Relaxed structures from a DFT study of Be on Ga's site at the perfect screw dislocation in GaP (F-43m)

They can include metastable forms and reference structures, such as a clean host or a free molecule. Learned potentials proposed many of the starting structures, and made any amorphous part.

The defect in the dipole's cell (BeGa287P288, charge -1), relaxed in r2SCAN:
576
Lattice="20.4179 -18.8984 1.9269 19.8643 18.8984 -1.9277 0 0 15.4207" pbc="T T T"
Ga 28.945 9.833 -0.939
P 13.308 8.989 -0.713
P 26.705 9.094 -0.728
Ga 13.305 6.632 -0.643
Ga 15.532 9.791 -0.57
Ga 24.449 13.033 -0.573
P 17.796 5.889 -0.48
P 24.484 5.94 -0.542
Ga 20.019 6.696 -0.465
P 20.007 9.057 -0.507
Ga 22.233 9.863 -0.546
P 15.529 12.149 -0.537
P 22.223 12.226 -0.488
Ga 17.747 12.957 -0.453
Ga 17.827 3.531 -0.339
P 17.727 15.316 -0.312
Ga 19.936 16.135 -0.284
Ga 39.148 0.384 0.024
P 19.869 18.491 -0.029
Ga 5.562 0.461 0.097
Ga 28.891 0.474 0.204
P 24.725 -3.511 0.372
Ga 13.577 -2.842 0.369
Ga 26.97 -2.713 0.431
P 5.474 2.808 0.37
Ga 34.573 3.456 0.41
P 32.357 2.608 0.565
Ga 7.699 3.561 0.608
Ga 11.349 -6.054 0.742
P 11.394 -3.734 0.662
P 7.701 5.931 0.71
P 29.227 -6.66 0.802
Ga 30.08 6.678 0.865
P 9.938 9.046 0.947
P 30.082 9.044 0.941
Ga 9.933 6.682 1.027
P 9.089 -6.702 1.071
Ga 31.434 -5.832 1.139
P 31.37 -3.446 1.129
Ga 27.841 3.652 1.233
P 27.829 5.989 1.162
Ga 12.175 9.804 1.162
Ga 25.59 9.88 1.239
P 12.238 2.681 1.296
P 14.438 5.86 1.328
P 25.59 12.249 1.308
Ga 16.664 6.659 1.425
Ga 23.367 6.724 1.394
P 16.656 9.019 1.375
P 23.36 9.087 1.366
Ga 18.879 9.825 1.422
Ga 14.395 12.938 1.374
P 4.553 -3.5 1.52
Ga 33.611 -2.825 1.512
Ga 6.765 -2.662 1.452
P 10.302 -0.551 1.503
P 25.631 2.792 1.518
Ga 14.454 3.498 1.472
P 21.143 5.917 1.47
P 18.868 12.185 1.47
Ga 21.088 12.994 1.464
P 18.951 2.741 1.624
Ga 21.168 3.555 1.607
P 21.056 15.352 1.616
P 33.519 -0.465 1.825
Ga 12.441 0.356 1.846
Ga 25.598 0.418 1.828
P 23.413 -0.382 1.912
Ga 2.195 0.421 1.927
Ga 19.032 0.387 1.9
Ga 35.756 0.351 1.926
P 16.825 -0.433 1.951
P 6.685 -0.323 2.005
P 19.222 -16.158 2.202
Ga 21.436 -15.337 2.217
P 21.345 -3.547 2.201
Ga 16.889 -2.791 2.191
Ga 23.566 -2.73 2.235
P 19.148 -6.716 2.349
P 14.674 -3.604 2.315
P 35.725 2.702 2.29
Ga 4.359 3.588 2.31
P 21.415 -12.977 2.35
Ga 16.931 -12.255 2.394
Ga 23.637 -12.17 2.423
P 16.93 -9.889 2.445
Ga 19.155 -9.079 2.397
Ga 14.683 -5.964 2.443
Ga 21.372 -5.905 2.353
P 14.705 -13.067 2.489
P 23.637 -9.807 2.451
P 25.868 -6.637 2.508
P 28.134 -3.483 2.522
Ga 10.196 -2.8 2.499
Ga 25.863 -8.996 2.579
P 8.824 2.888 2.622
Ga 31.219 3.483 2.617
Ga 12.457 -9.112 2.652
P 12.46 -6.754 2.667
Ga 28.112 -5.853 2.677
P 31.22 5.859 2.723
Ga 28.899 0.545 2.824
Ga 8.743 0.567 2.896
Ga 28.95 9.85 2.918
P 11.078 5.876 3.022
P 32.591 -6.739 3.063
Ga 7.963 -5.864 3.059
P 28.969 2.869 3.119
Ga 11.077 3.504 3.12
Ga 26.714 6.729 3.14
P 13.295 9.026 3.142
P 26.713 9.093 3.138
P 7.986 -3.486 3.22
Ga 30.371 -2.814 3.188
Ga 13.306 6.659 3.213
P 24.487 5.945 3.315
P 20.005 9.05 3.347
Ga 15.527 9.803 3.284
Ga 22.23 9.856 3.309
P 15.518 12.163 3.316
Ga 24.447 13.024 3.276
P 34.798 -3.603 3.418
Ga 24.51 3.583 3.435
P 17.79 5.878 3.375
Ga 20.014 6.689 3.388
P 22.222 12.218 3.366
Ga 17.739 12.966 3.403
Ga 3.404 -2.725 3.505
P 15.59 2.704 3.458
Ga 17.814 3.516 3.517
P 17.709 15.326 3.545
Ga 37.01 -2.794 3.551
P 22.292 2.775 3.552
Ga 19.922 16.141 3.575
P 26.836 -0.328 3.742
P 3.264 -0.378 3.835
P 20.153 -0.406 3.849
P 36.959 -0.436 3.794
Ga 15.632 0.358 3.82
Ga 22.348 0.418 3.821
Ga 39.162 0.385 3.846
P 19.842 18.497 3.84
P 13.384 -0.458 3.92
Ga 32.578 0.345 3.896
Ga 5.444 0.428 3.919
P 22.563 -16.123 4.121
P 18.013 -3.58 4.13
Ga 20.228 -2.762 4.102
Ga 18.081 -15.384 4.158
P 24.702 -3.499 4.228
Ga 13.526 -2.808 4.223
P 30.446 -0.566 4.234
P 5.485 2.799 4.227
P 18.064 -13.02 4.301
Ga 20.287 -12.207 4.286
P 20.282 -9.844 4.326
P 22.502 -6.672 4.305
Ga 18.032 -5.94 4.271
Ga 26.922 -2.668 4.292
Ga 34.59 3.49 4.28
P 24.759 -12.952 4.356
Ga 15.813 -9.111 4.389
Ga 22.509 -9.035 4.363
P 15.811 -6.749 4.356
Ga 24.732 -5.862 4.392
Ga 13.587 -12.274 4.46
Ga 26.984 -12.162 4.527
P 13.59 -9.914 4.53
P 26.985 -9.806 4.531
P 11.279 -3.509 4.498
P 32.377 2.675 4.451
Ga 7.689 3.676 4.504
Ga 11.3 -5.905 4.591
P 7.684 6.006 4.58
P 29.231 -6.696 4.67
Ga 30.075 6.665 4.712
Ga 29.222 -9.053 4.752
P 30.08 9.034 4.79
P 9.941 9.051 4.809
P 9.081 -6.677 4.933
Ga 9.937 6.69 4.883
Ga 31.494 -6.046 4.998
P 27.844 5.919 5.031
P 31.53 -3.73 5.072
Ga 27.849 3.544 5.132
Ga 12.178 9.798 5.056
Ga 25.58 9.884 5.091
P 12.225 2.634 5.181
P 14.431 5.845 5.18
Ga 23.362 6.719 5.25
P 16.653 9.016 5.225
P 23.355 9.082 5.222
P 25.575 12.244 5.167
Ga 14.401 12.931 5.247
Ga 6.784 -2.699 5.28
Ga 14.446 3.475 5.335
P 21.139 5.918 5.324
Ga 16.659 6.653 5.279
Ga 18.879 9.824 5.274
P 18.87 12.187 5.32
Ga 21.093 12.997 5.316
P 4.559 -3.514 5.368
Ga 33.711 -2.849 5.373
P 25.62 2.802 5.376
Ga 8.715 0.524 5.514
P 18.95 2.741 5.475
Ga 21.167 3.557 5.458
P 21.064 15.359 5.464
P 33.778 -0.491 5.7
P 16.821 -0.44 5.747
Ga 19.019 0.384 5.724
Ga 25.718 0.452 5.65
P 6.577 -0.372 5.793
P 23.495 -0.366 5.765
Ga 2.186 0.421 5.812
Ga 35.926 0.358 5.787
Ga 12.353 0.321 5.915
Ga 16.882 -2.795 6.03
P 19.222 -16.159 6.05
Ga 21.436 -15.343 6.067
P 14.668 -3.612 6.138
P 21.352 -3.538 6.066
Ga 23.571 -2.716 6.105
P 35.755 2.702 6.14
Ga 4.356 3.587 6.15
P 21.416 -12.982 6.203
P 19.153 -6.71 6.21
Ga 21.378 -5.899 6.213
Ga 16.939 -12.242 6.252
Ga 23.638 -12.173 6.278
P 16.935 -9.879 6.305
P 23.632 -9.813 6.305
Ga 19.16 -9.072 6.255
Ga 14.681 -5.972 6.284
P 14.715 -13.044 6.355
Ga 25.862 -9.019 6.431
P 25.856 -6.659 6.359
P 28.09 -3.513 6.356
P 8.82 2.764 6.412
Ga 12.453 -9.117 6.473
P 12.453 -6.755 6.462
Ga 28.09 -5.875 6.529
P 30.43 -0.575 6.543
Ga 31.181 3.495 6.504
Ga 10.196 -2.894 6.567
P 31.206 5.867 6.584
Ga 28.945 9.833 6.771
Ga 7.944 -5.876 6.927
Ga 30.342 -2.899 6.891
P 10.29 -0.569 6.909
P 11.065 5.869 6.874
P 32.592 -6.746 6.995
P 28.964 2.754 7.043
Ga 11.039 3.503 6.95
Ga 26.705 6.738 6.969
P 13.306 8.991 7.002
P 26.706 9.094 6.981
P 7.947 -3.513 7.106
Ga 13.304 6.633 7.068
Ga 15.531 9.79 7.141
Ga 24.449 13.032 7.136
P 17.796 5.889 7.23
P 24.484 5.939 7.168
Ga 20.019 6.696 7.245
P 20.007 9.057 7.203
Ga 22.233 9.863 7.164
P 15.529 12.149 7.175
P 22.223 12.226 7.222
P 34.801 -3.61 7.32
P 15.615 2.711 7.318
Ga 24.504 3.577 7.308
Ga 17.747 12.958 7.258
Ga 37.011 -2.796 7.428
Ga 3.415 -2.717 7.354
P 22.284 2.774 7.405
Ga 17.827 3.531 7.371
P 17.721 15.316 7.404
Ga 19.933 16.135 7.428
Ga 32.489 0.307 7.542
Ga 22.339 0.416 7.648
P 3.344 -0.367 7.694
P 20.127 -0.402 7.692
P 26.726 -0.378 7.669
P 36.955 -0.442 7.714
Ga 15.792 0.368 7.67
Ga 39.149 0.384 7.735
P 19.868 18.491 7.683
P 13.641 -0.484 7.756
Ga 5.561 0.46 7.808
P 22.556 -16.121 7.98
Ga 18.098 -15.373 8.014
P 17.997 -3.574 7.984
Ga 20.215 -2.758 7.956
Ga 28.868 0.511 7.96
Ga 20.293 -12.205 8.139
Ga 18.023 -5.935 8.126
P 24.71 -3.513 8.09
Ga 13.577 -2.841 8.079
P 5.474 2.807 8.081
Ga 34.584 3.465 8.12
P 18.072 -13.014 8.155
P 24.76 -12.95 8.215
P 20.285 -9.845 8.181
Ga 15.804 -9.104 8.246
Ga 22.51 -9.037 8.22
P 15.798 -6.74 8.212
P 22.503 -6.677 8.163
Ga 26.941 -2.705 8.194
Ga 13.576 -12.257 8.319
Ga 24.732 -5.872 8.251
P 32.365 2.626 8.276
Ga 7.699 3.56 8.319
Ga 26.98 -12.143 8.412
P 13.572 -9.886 8.386
P 26.985 -9.788 8.401
P 11.394 -3.734 8.372
P 7.7 5.93 8.422
P 29.222 -6.673 8.525
Ga 11.349 -6.054 8.452
Ga 29.228 -9.039 8.613
Ga 30.08 6.68 8.576
Ga 9.932 6.679 8.74
P 9.937 9.043 8.663
P 30.083 9.046 8.652
P 9.089 -6.702 8.781
Ga 31.442 -5.896 8.871
P 27.827 5.997 8.876
Ga 12.174 9.801 8.884
Ga 25.59 9.88 8.949
P 31.411 -3.508 8.976
P 12.238 2.681 9.007
Ga 27.835 3.663 8.951
P 14.438 5.86 9.039
P 25.59 12.248 9.018
Ga 16.664 6.659 9.135
Ga 23.367 6.724 9.104
P 16.656 9.019 9.085
P 23.36 9.087 9.076
Ga 18.879 9.825 9.132
Ga 14.397 12.938 9.088
P 4.552 -3.501 9.229
Ga 33.656 -2.815 9.24
Ga 6.765 -2.663 9.162
P 10.302 -0.551 9.213
P 25.631 2.791 9.231
Ga 14.454 3.498 9.182
P 21.143 5.917 9.18
P 18.868 12.185 9.18
Ga 21.088 12.993 9.174
P 18.951 2.741 9.334
Ga 21.168 3.555 9.318
P 21.056 15.352 9.327
P 33.515 -0.462 9.545
Ga 25.599 0.415 9.548
P 23.412 -0.382 9.625
Ga 2.194 0.421 9.637
Ga 12.441 0.356 9.557
Ga 19.033 0.387 9.611
Ga 35.759 0.353 9.641
P 16.825 -0.433 9.661
P 6.685 -0.324 9.716
P 19.223 -16.157 9.912
Ga 21.436 -15.337 9.928
P 21.344 -3.546 9.916
Ga 16.889 -2.79 9.901
P 14.674 -3.604 10.026
Ga 23.565 -2.73 9.961
P 35.726 2.703 10.002
Ga 4.359 3.589 10.021
P 21.415 -12.977 10.061
Ga 16.934 -12.252 10.105
Ga 23.637 -12.17 10.134
Ga 19.156 -9.078 10.108
P 19.148 -6.716 10.06
Ga 21.372 -5.905 10.066
P 14.708 -13.061 10.199
P 16.931 -9.887 10.155
P 23.636 -9.807 10.162
P 25.868 -6.636 10.222
Ga 14.683 -5.964 10.154
P 28.135 -3.48 10.25
Ga 10.196 -2.8 10.209
Ga 25.863 -8.995 10.293
P 8.824 2.887 10.333
Ga 31.219 3.487 10.337
Ga 12.457 -9.111 10.363
P 12.461 -6.754 10.377
Ga 28.111 -5.852 10.402
P 31.221 5.861 10.434
Ga 28.892 0.549 10.584
Ga 8.743 0.566 10.606
Ga 28.95 9.851 10.629
P 11.078 5.875 10.734
P 32.591 -6.742 10.802
Ga 7.963 -5.864 10.769
P 28.967 2.877 10.833
Ga 11.077 3.504 10.831
P 26.712 9.096 10.85
P 7.986 -3.486 10.93
Ga 13.306 6.658 10.925
Ga 26.712 6.733 10.854
P 13.296 9.023 10.858
Ga 30.353 -2.815 11.009
P 24.486 5.946 11.026
Ga 15.527 9.803 10.995
Ga 22.23 9.857 11.019
P 15.518 12.162 11.029
Ga 24.447 13.024 10.986
Ga 24.509 3.584 11.147
P 17.79 5.878 11.085
Ga 20.014 6.689 11.098
P 20.006 9.05 11.057
P 22.222 12.218 11.076
Ga 17.739 12.965 11.114
P 34.791 -3.606 11.156
Ga 3.404 -2.725 11.215
P 15.59 2.704 11.168
Ga 17.814 3.516 11.227
Ga 37.004 -2.795 11.272
P 22.292 2.775 11.263
P 17.711 15.325 11.258
Ga 19.923 16.141 11.286
P 3.264 -0.378 11.546
P 36.956 -0.437 11.509
P 26.831 -0.343 11.458
Ga 15.632 0.357 11.53
Ga 22.348 0.418 11.533
P 19.843 18.497 11.55
P 13.384 -0.458 11.63
P 20.153 -0.406 11.56
Ga 32.567 0.338 11.628
Ga 5.444 0.429 11.629
Ga 39.16 0.384 11.558
P 22.563 -16.123 11.832
P 18.012 -3.58 11.841
Ga 20.226 -2.762 11.815
Ga 18.083 -15.383 11.87
P 24.717 -3.495 11.944
Ga 13.526 -2.808 11.933
P 5.486 2.8 11.937
P 18.064 -13.02 12.011
Ga 20.288 -12.206 11.997
P 20.283 -9.844 12.037
P 22.504 -6.671 12.016
Ga 18.032 -5.94 11.982
P 30.438 -0.567 11.989
Ga 34.59 3.489 11.993
P 24.759 -12.951 12.067
Ga 15.813 -9.11 12.1
Ga 22.51 -9.033 12.074
P 15.811 -6.749 12.066
Ga 24.733 -5.856 12.108
Ga 26.955 -2.688 12.066
Ga 13.589 -12.272 12.171
Ga 26.983 -12.16 12.239
P 13.591 -9.913 12.241
P 26.985 -9.804 12.243
P 11.279 -3.509 12.208
P 32.378 2.673 12.164
Ga 7.689 3.677 12.215
Ga 11.3 -5.905 12.301
P 7.684 6.007 12.29
P 29.232 -6.691 12.385
Ga 30.075 6.665 12.425
Ga 29.221 -9.044 12.465
P 30.08 9.034 12.501
P 9.941 9.055 12.519
P 9.081 -6.677 12.643
Ga 9.937 6.694 12.594
Ga 31.485 -5.996 12.724
P 27.843 5.921 12.743
Ga 27.848 3.545 12.848
Ga 12.176 9.808 12.768
Ga 25.58 9.885 12.803
P 31.451 -3.695 12.92
P 12.225 2.633 12.891
P 14.432 5.843 12.89
P 16.654 9.016 12.935
P 23.355 9.083 12.932
P 25.575 12.245 12.877
Ga 6.784 -2.699 12.99
Ga 14.447 3.474 13.045
P 21.138 5.918 13.035
Ga 16.659 6.653 12.989
Ga 23.362 6.72 12.961
Ga 18.879 9.824 12.984
P 18.872 12.186 13.03
Ga 14.395 12.936 12.957
Ga 21.094 12.997 13.026
P 4.56 -3.514 13.078
Ga 33.654 -2.862 13.101
P 25.62 2.802 13.086
Ga 8.715 0.524 13.225
P 18.949 2.741 13.185
Ga 21.166 3.558 13.168
P 21.066 15.359 13.174
P 33.774 -0.5 13.42
Ga 19.019 0.385 13.435
Ga 25.719 0.452 13.363
P 6.577 -0.372 13.503
P 16.82 -0.44 13.457
P 23.494 -0.367 13.475
Ga 2.186 0.421 13.523
Ga 35.916 0.355 13.501
Ga 12.353 0.321 13.626
Ga 16.88 -2.795 13.741
P 19.222 -16.159 13.762
Ga 21.436 -15.342 13.778
P 14.667 -3.612 13.849
P 21.353 -3.538 13.776
Ga 23.575 -2.719 13.815
P 21.417 -12.98 13.914
P 19.153 -6.71 13.92
Ga 21.378 -5.899 13.923
P 35.752 2.7 13.853
Ga 4.356 3.589 13.86
Ga 16.939 -12.242 13.963
Ga 23.64 -12.169 13.989
P 16.935 -9.879 14.016
P 23.637 -9.808 14.016
Ga 19.16 -9.072 13.966
Ga 14.681 -5.972 13.994
P 14.715 -13.044 14.066
Ga 25.867 -9.006 14.141
P 25.87 -6.645 14.067
P 28.213 -3.464 14.064
P 8.82 2.764 14.122
Ga 12.453 -9.117 14.184
P 12.452 -6.755 14.173
Ga 28.099 -5.815 14.231
Ga 31.181 3.49 14.217
Ga 10.196 -2.894 14.278
P 30.429 -0.724 14.29
P 31.206 5.864 14.294
Ga 7.943 -5.876 14.637
Be 30.337 -2.882 14.563
P 10.29 -0.569 14.619
P 11.065 5.87 14.583
P 32.588 -6.739 14.706
P 28.969 2.735 14.746
Ga 11.039 3.504 14.66
Ga 26.705 6.739 14.681
P 7.947 -3.512 14.816
P 34.798 -3.609 15.029
P 15.615 2.71 15.029
Ga 24.503 3.578 15.017
Ga 37.004 -2.798 15.138
Ga 3.417 -2.717 15.064
P 22.283 2.774 15.115
Ga 32.444 0.269 15.248
P 3.345 -0.366 15.404
P 20.126 -0.402 15.402
P 26.726 -0.376 15.376
P 36.956 -0.443 15.423
Ga 15.792 0.367 15.381
Ga 22.338 0.416 15.356
P 13.641 -0.485 15.467
P 22.557 -16.12 15.691
Ga 18.095 -15.374 15.726
P 17.996 -3.574 15.694
Ga 20.213 -2.758 15.664
Ga 20.293 -12.205 15.85
Ga 18.023 -5.936 15.836
P 18.072 -13.015 15.866
P 24.762 -12.948 15.925
P 20.286 -9.845 15.891
Ga 22.511 -9.035 15.928
P 15.798 -6.741 15.923
P 22.505 -6.676 15.872
Ga 13.575 -12.259 16.03
Ga 15.803 -9.105 15.956
Ga 24.734 -5.868 15.954
Ga 26.982 -12.138 16.121
P 13.571 -9.888 16.097
P 26.989 -9.783 16.109
Ga 29.23 -9.023 16.318
